Relaxed structures: Fm-3m BaF2(111) on Imma MgB7(001)

7 cells of BaF2(111) on 2 of MgB7(001), with [12-3] along [100]; the film is strained by +4.5% and +3.4% in the plane and −3.1% along its normal. The learned potential PET-MAD placed the film on the substrate, for up to three pairs of terminations. DFT then relaxed up to 6 Å on each side of the interface, with the rest of the substrate held and the rest of the film rigid, and the same atoms of each slab alone.

The interface (224 B, 42 Ba, 84 F and 32 Mg atoms), relaxed in r2SCAN+rVV10:
382
Lattice="-11.909 0 0 -5.9545 -10.416 0 0 0 50.4" pbc="T T F"
Mg -13.64 -7.812 7.109
Mg -7.685 -7.812 7.109
B -14.888 -9.621 7.713
B -8.933 -9.621 7.713
B -14.891 -6.004 7.71
B -8.936 -6.004 7.71
B -14.052 -4.56 7.878
B -9.781 -4.576 7.879
B -8.098 -4.56 7.878
B -3.826 -4.576 7.879
B -8.096 -0.651 7.878
B -2.141 -0.651 7.878
B -9.777 -0.634 7.877
B -3.823 -0.634 7.877
Mg -11.844 -2.628 7.969
Mg -5.889 -2.628 7.969
B -11.89 -8.644 8.341
B -5.936 -8.644 8.341
B -11.891 -6.979 8.341
B -5.936 -6.979 8.341
B -16.405 -9.562 8.623
B -13.357 -9.596 8.643
B -10.451 -9.562 8.623
B -7.403 -9.596 8.643
B -10.453 -6.063 8.627
B -4.499 -6.063 8.627
B -13.36 -6.029 8.646
B -7.406 -6.029 8.646
B -8.942 -3.456 8.951
B -2.988 -3.456 8.951
B -8.939 -1.752 8.951
B -2.985 -1.752 8.951
B -14.892 -8.667 9.237
B -8.937 -8.667 9.237
B -14.892 -6.959 9.237
B -8.937 -6.959 9.237
B -13.377 -4.391 9.463
B -10.446 -4.408 9.463
B -7.423 -4.391 9.463
B -4.492 -4.408 9.463
B -10.446 -0.803 9.459
B -7.423 -0.818 9.463
B -4.492 -0.803 9.459
B -1.469 -0.818 9.463
B -11.911 -3.687 10.035
B -5.957 -3.687 10.035
B -11.911 -1.525 10.029
B -5.957 -1.525 10.029
B -15.817 -9.736 10.366
B -13.959 -9.739 10.371
B -9.862 -9.736 10.366
B -8.004 -9.739 10.371
B -13.96 -5.886 10.372
B -9.86 -5.891 10.368
B -8.005 -5.886 10.372
B -3.905 -5.891 10.368
Mg -11.856 -7.814 10.486
Mg -5.902 -7.814 10.486
B -8.933 -4.376 10.512
B -2.979 -4.376 10.512
B -8.932 -0.834 10.512
B -2.978 -0.834 10.512
Mg -10.41 -2.603 11.115
Mg -7.452 -2.603 11.122
Mg -4.455 -2.603 11.115
Mg -1.498 -2.603 11.122
B -11.908 -4.344 11.704
B -5.954 -4.344 11.704
B -11.909 -0.865 11.701
B -5.955 -0.865 11.701
B -16.924 -9.755 11.803
B -12.85 -9.754 11.801
B -10.97 -9.755 11.803
B -6.895 -9.754 11.801
B -12.849 -5.871 11.8
B -10.969 -5.87 11.803
B -6.895 -5.871 11.8
B -5.015 -5.87 11.803
Mg -14.886 -7.812 12.027
Mg -8.932 -7.812 12.027
B -8.932 -3.732 12.19
B -2.977 -3.732 12.19
B -8.932 -1.476 12.19
B -2.977 -1.476 12.19
B -13.38 -4.394 12.762
B -10.438 -4.394 12.762
B -7.426 -4.394 12.762
B -4.483 -4.394 12.762
B -10.438 -0.815 12.762
B -7.426 -0.815 12.762
B -4.483 -0.815 12.762
B -1.471 -0.815 12.762
B -11.909 -8.683 12.926
B -5.955 -8.683 12.926
B -11.909 -6.941 12.926
B -5.955 -6.941 12.926
B -11.909 -3.475 13.322
B -5.955 -3.475 13.322
B -11.909 -1.733 13.322
B -5.954 -1.733 13.322
B -16.392 -9.601 13.485
B -13.38 -9.601 13.485
B -10.438 -9.601 13.485
B -7.426 -9.601 13.485
B -13.38 -6.022 13.485
B -10.438 -6.022 13.485
B -7.426 -6.022 13.485
B -4.483 -6.022 13.485
B -14.886 -8.94 14.058
B -8.932 -8.94 14.058
B -14.886 -6.684 14.058
B -8.932 -6.684 14.058
Mg -8.932 -2.604 14.221
Mg -2.977 -2.604 14.221
B -12.836 -4.542 14.446
B -10.982 -4.542 14.446
B -6.881 -4.542 14.446
B -5.027 -4.542 14.446
B -10.982 -0.666 14.446
B -6.881 -0.666 14.446
B -5.027 -0.666 14.446
B -0.927 -0.666 14.446
B -11.909 -9.555 14.551
B -5.955 -9.555 14.551
B -11.909 -6.069 14.551
B -5.954 -6.069 14.551
Mg -13.398 -7.812 15.147
Mg -10.42 -7.812 15.147
Mg -7.443 -7.812 15.147
Mg -4.466 -7.812 15.147
B -14.886 -9.555 15.743
B -8.932 -9.555 15.743
B -14.886 -6.069 15.743
B -8.932 -6.069 15.743
B -13.959 -4.542 15.848
B -9.859 -4.542 15.848
B -8.005 -4.542 15.848
B -3.904 -4.542 15.848
B -9.859 -0.666 15.848
B -8.005 -0.666 15.848
B -3.904 -0.666 15.848
B -2.05 -0.666 15.848
Mg -11.909 -2.604 16.074
Mg -5.954 -2.604 16.074
B -11.909 -8.94 16.237
B -5.955 -8.94 16.237
B -11.909 -6.684 16.237
B -5.955 -6.684 16.237
B -16.357 -9.601 16.809
B -13.415 -9.601 16.809
B -10.403 -9.601 16.809
B -7.461 -9.601 16.809
B -13.415 -6.022 16.809
B -10.403 -6.022 16.809
B -7.461 -6.022 16.809
B -4.448 -6.022 16.809
B -8.932 -3.475 16.972
B -2.977 -3.475 16.972
B -8.932 -1.733 16.972
B -2.977 -1.733 16.972
B -14.886 -8.683 17.368
B -8.932 -8.683 17.368
B -14.886 -6.941 17.368
B -8.932 -6.941 17.368
B -13.415 -4.394 17.532
B -10.403 -4.394 17.532
B -7.461 -4.394 17.532
B -4.448 -4.394 17.532
B -10.403 -0.815 17.532
B -7.461 -0.815 17.532
B -4.448 -0.815 17.532
B -1.506 -0.815 17.532
B -11.909 -3.732 18.104
B -5.955 -3.732 18.104
B -11.909 -1.476 18.104
B -5.955 -1.476 18.104
Mg -11.842 -7.821 18.297
Mg -5.891 -7.8 18.295
B -15.815 -9.763 18.497
B -13.952 -9.753 18.496
B -9.863 -9.753 18.488
B -8.001 -9.753 18.482
B -13.956 -5.87 18.489
B -9.862 -5.867 18.495
B -8.001 -5.867 18.485
B -3.909 -5.87 18.491
B -8.932 -4.337 18.593
B -2.983 -4.343 18.597
B -8.925 -0.864 18.603
B -2.978 -0.866 18.592
Mg -13.38 -2.603 19.236
Mg -10.419 -2.599 19.207
Mg -4.473 -2.599 19.209
Mg -7.414 -2.594 19.258
Mg -8.874 -7.79 19.837
B -11.911 -4.378 19.766
B -5.957 -4.388 19.793
B -11.908 -0.812 19.774
B -5.95 -0.811 19.795
B -16.934 -9.721 19.931
B -12.826 -9.713 19.948
B -10.963 -9.708 19.92
B -6.879 -9.714 19.906
Mg -14.769 -7.806 19.853
B -12.833 -5.894 19.932
B -10.971 -5.895 19.937
B -6.88 -5.895 19.915
B -5.018 -5.897 19.913
B -8.936 -3.736 20.279
B -2.983 -3.73 20.29
B -8.92 -1.464 20.306
B -2.98 -1.474 20.281
B -13.4 -4.421 20.818
B -10.443 -4.414 20.839
B -7.458 -4.435 20.821
B -4.462 -0.769 20.836
B -1.518 -0.771 20.839
B -4.475 -4.431 20.853
B -10.408 -0.781 20.855
B -7.432 -0.762 20.882
B -5.94 -8.646 21.021
B -5.946 -6.95 21.031
B -11.877 -8.655 21.083
B -11.893 -6.938 21.083
B -11.926 -3.471 21.325
B -11.927 -1.714 21.34
B -5.976 -3.482 21.367
B -5.954 -1.706 21.379
B -10.371 -9.57 21.631
B -7.446 -9.513 21.637
B -4.45 -6.05 21.642
B -16.322 -9.558 21.659
B -13.367 -9.527 21.689
B -7.455 -6.083 21.651
B -13.404 -6.04 21.656
B -10.402 -6.009 21.68
B -8.897 -8.636 21.942
B -14.826 -8.642 21.982
B -14.852 -6.952 21.981
B -8.915 -6.959 21.987
Mg -9.536 -2.628 22.299
Mg -3.67 -2.626 22.301
B -0.761 -0.525 22.334
B -6.868 -4.586 22.423
B -12.798 -4.503 22.428
B -5.105 -4.578 22.524
B -11.021 -4.447 22.512
B -11.033 -0.659 22.523
B -6.775 -0.583 22.5
B -5.016 -0.636 22.499
B -5.947 -9.52 22.622
B -11.9 -5.956 22.606
B -5.967 -6.041 22.608
B -11.838 -9.524 22.685
Mg -4.61 -7.805 23.274
Mg -10.456 -7.915 23.436
F -7.74 -3.998 23.464
F -13.647 -3.942 23.483
F -7.491 -1.116 23.679
F -11.839 -6.567 23.99
F -16.358 -8.024 25.212
Ba -7.232 -7.949 25.19
Ba -14.235 -6.443 25.29
Ba -9.661 -0.248 25.345
F -9.914 -8.029 25.352
Ba -9.949 -4.57 25.419
Ba -5.921 -3.601 25.4
Ba -1.429 -2.111 25.441
Ba -11.526 -10.215 25.513
F -6.356 -10.252 26.094
F -13.661 -8.951 26.114
F -7.625 -5.549 26.072
F -12.631 -4.576 26.115
F -8.167 -2.456 26.074
F -4.013 -1.775 26.184
F -4.275 -5.206 26.315
F -10.935 -2.337 26.265
F -11.002 -9.434 27.942
F -6.85 -7.923 27.873
F -14.31 -6.5 27.952
F -10.164 -5.006 27.99
F -5.956 -3.398 28.035
F -1.667 -1.995 28.004
F -9.354 -0.358 27.977
Ba -17.844 -10.403 28.741
Ba -5.086 -5.931 28.688
Ba -8.506 -2.894 28.712
Ba -13.597 -8.886 28.798
Ba -9.313 -7.406 28.772
Ba -12.704 -4.454 28.763
Ba -4.194 -1.529 28.818
F -8.477 -9.897 29.571
F -16.133 -8.409 29.571
F -11.879 -6.921 29.571
F -7.626 -5.433 29.571
F -3.373 -3.945 29.571
F -11.029 -2.457 29.571
F -6.776 -0.969 29.571
F -17.827 -10.393 31.383
F -13.574 -8.905 31.383
F -9.32 -7.418 31.383
F -5.067 -5.93 31.383
F -12.723 -4.441 31.383
F -8.47 -2.954 31.383
F -4.217 -1.466 31.383
Ba -8.473 -9.897 32.2
Ba -16.129 -8.409 32.2
Ba -11.876 -6.921 32.2
Ba -7.623 -5.433 32.2
Ba -3.37 -3.945 32.2
Ba -11.025 -2.457 32.2
Ba -6.772 -0.969 32.2
F -11.029 -9.401 33.014
F -6.776 -7.913 33.014
F -14.431 -6.425 33.014
F -10.178 -4.937 33.014
F -5.925 -3.449 33.014
F -1.672 -1.961 33.014
F -9.328 -0.473 33.014
F -8.47 -9.898 34.826
F -16.126 -8.409 34.826
F -11.872 -6.921 34.826
F -7.619 -5.434 34.826
F -3.366 -3.946 34.826
F -11.022 -2.458 34.826
F -6.769 -0.97 34.826
Ba -11.025 -9.401 35.643
Ba -6.772 -7.913 35.643
Ba -14.428 -6.425 35.643
Ba -10.175 -4.937 35.643
Ba -5.921 -3.449 35.643
Ba -1.668 -1.961 35.643
Ba -9.324 -0.473 35.643
F -17.834 -10.393 36.458
F -13.581 -8.905 36.458
F -9.328 -7.417 36.458
F -5.074 -5.929 36.458
F -12.73 -4.441 36.458
F -8.477 -2.953 36.458
F -4.224 -1.465 36.458
F -11.022 -9.402 38.269
F -6.769 -7.914 38.269
F -14.424 -6.426 38.269
F -10.171 -4.938 38.269
F -5.918 -3.45 38.269
F -1.665 -1.962 38.269
F -9.32 -0.474 38.269
Ba -17.839 -10.393 39.1
Ba -13.585 -8.905 39.1
Ba -9.332 -7.417 39.1
Ba -5.079 -5.929 39.1
Ba -12.735 -4.441 39.1
Ba -8.482 -2.953 39.1
Ba -4.228 -1.465 39.1
F -8.476 -9.894 39.931
F -16.132 -8.406 39.931
F -11.879 -6.918 39.931
F -7.626 -5.43 39.931
F -3.373 -3.942 39.931
F -11.028 -2.454 39.931
F -6.775 -0.966 39.931
F -17.831 -10.394 41.707
F -13.578 -8.906 41.707
F -9.324 -7.418 41.707
F -5.071 -5.93 41.707
F -12.727 -4.442 41.707
F -8.474 -2.954 41.707
F -4.221 -1.466 41.707
Ba -8.477 -9.901 42.527
Ba -16.133 -8.413 42.527
Ba -11.88 -6.925 42.527
Ba -7.626 -5.437 42.527
Ba -3.373 -3.949 42.527
Ba -11.029 -2.461 42.527
Ba -6.776 -0.973 42.527
F -11.028 -9.4 43.229
F -6.775 -7.912 43.229
F -14.431 -6.424 43.229
F -10.178 -4.936 43.229
F -5.924 -3.448 43.229
F -1.671 -1.96 43.229
F -9.327 -0.472 43.229

The strained slab of Fm-3m BaF2(111) alone (42 Ba and 84 F atoms), relaxed in r2SCAN+rVV10:
126
Lattice="-11.909 0 0 -5.9545 -10.416 0 0 0 32" pbc="T T F"
F -8.572 -9.723 6.691
F -16.228 -8.235 6.691
F -11.975 -6.747 6.691
F -7.722 -5.259 6.691
F -3.469 -3.771 6.691
F -11.124 -2.283 6.691
F -6.871 -0.795 6.691
Ba -11.131 -9.225 7.395
Ba -6.877 -7.737 7.395
Ba -14.533 -6.249 7.395
Ba -10.28 -4.761 7.395
Ba -6.027 -3.273 7.395
Ba -1.774 -1.785 7.395
Ba -9.429 -0.297 7.395
F -6.024 -10.217 8.213
F -13.68 -8.729 8.213
F -9.427 -7.241 8.213
F -5.174 -5.753 8.213
F -12.829 -4.265 8.213
F -8.576 -2.777 8.213
F -4.323 -1.289 8.213
F -11.125 -9.221 9.991
F -6.872 -7.733 9.991
F -14.528 -6.245 9.991
F -10.274 -4.758 9.991
F -6.021 -3.27 9.991
F -1.768 -1.782 9.991
F -9.424 -0.293 9.991
Ba -6.025 -10.213 10.823
Ba -13.68 -8.726 10.823
Ba -9.427 -7.238 10.823
Ba -5.174 -5.75 10.823
Ba -12.83 -4.262 10.823
Ba -8.576 -2.773 10.823
Ba -4.323 -1.286 10.823
F -8.579 -9.715 11.651
F -16.234 -8.227 11.651
F -11.981 -6.739 11.651
F -7.728 -5.251 11.651
F -3.475 -3.763 11.651
F -11.131 -2.275 11.651
F -6.877 -0.787 11.651
F -6.02 -10.211 13.463
F -13.676 -8.723 13.463
F -9.422 -7.236 13.463
F -5.169 -5.747 13.463
F -12.825 -4.26 13.463
F -8.572 -2.772 13.463
F -4.319 -1.284 13.463
Ba -8.575 -9.715 14.279
Ba -16.231 -8.227 14.279
Ba -11.978 -6.739 14.279
Ba -7.725 -5.251 14.279
Ba -3.471 -3.763 14.279
Ba -11.127 -2.275 14.279
Ba -6.874 -0.787 14.279
F -11.131 -9.219 15.094
F -6.877 -7.731 15.094
F -14.533 -6.243 15.094
F -10.28 -4.755 15.094
F -6.027 -3.267 15.094
F -1.774 -1.779 15.094
F -9.429 -0.291 15.094
F -8.572 -9.716 16.906
F -16.227 -8.227 16.906
F -11.974 -6.74 16.906
F -7.721 -5.252 16.906
F -3.468 -3.764 16.906
F -11.124 -2.276 16.906
F -6.87 -0.787 16.906
Ba -11.127 -9.219 17.722
Ba -6.874 -7.731 17.722
Ba -14.53 -6.243 17.722
Ba -10.276 -4.755 17.722
Ba -6.023 -3.267 17.722
Ba -1.77 -1.779 17.722
Ba -9.426 -0.291 17.722
F -6.027 -10.211 18.537
F -13.683 -8.723 18.537
F -9.429 -7.235 18.537
F -5.176 -5.747 18.537
F -12.832 -4.259 18.537
F -8.579 -2.771 18.537
F -4.325 -1.283 18.537
F -11.124 -9.22 20.349
F -6.87 -7.731 20.349
F -14.526 -6.244 20.349
F -10.273 -4.755 20.349
F -6.02 -3.268 20.349
F -1.766 -1.78 20.349
F -9.422 -0.291 20.349
Ba -6.031 -10.211 21.18
Ba -13.687 -8.723 21.18
Ba -9.434 -7.235 21.18
Ba -5.181 -5.747 21.18
Ba -12.836 -4.259 21.18
Ba -8.583 -2.771 21.18
Ba -4.33 -1.283 21.18
F -8.578 -9.712 22.01
F -16.234 -8.224 22.01
F -11.981 -6.736 22.01
F -7.728 -5.248 22.01
F -3.474 -3.76 22.01
F -11.13 -2.272 22.01
F -6.877 -0.784 22.01
F -6.024 -10.212 23.787
F -13.679 -8.724 23.787
F -9.426 -7.236 23.787
F -5.173 -5.748 23.787
F -12.829 -4.26 23.787
F -8.575 -2.772 23.787
F -4.322 -1.284 23.787
Ba -8.579 -9.719 24.607
Ba -16.235 -8.231 24.607
Ba -11.981 -6.743 24.607
Ba -7.728 -5.255 24.607
Ba -3.475 -3.767 24.607
Ba -11.131 -2.279 24.607
Ba -6.877 -0.791 24.607
F -11.13 -9.218 25.309
F -6.877 -7.73 25.309
F -14.533 -6.242 25.309
F -10.279 -4.754 25.309
F -6.026 -3.266 25.309
F -1.773 -1.778 25.309
F -9.429 -0.29 25.309
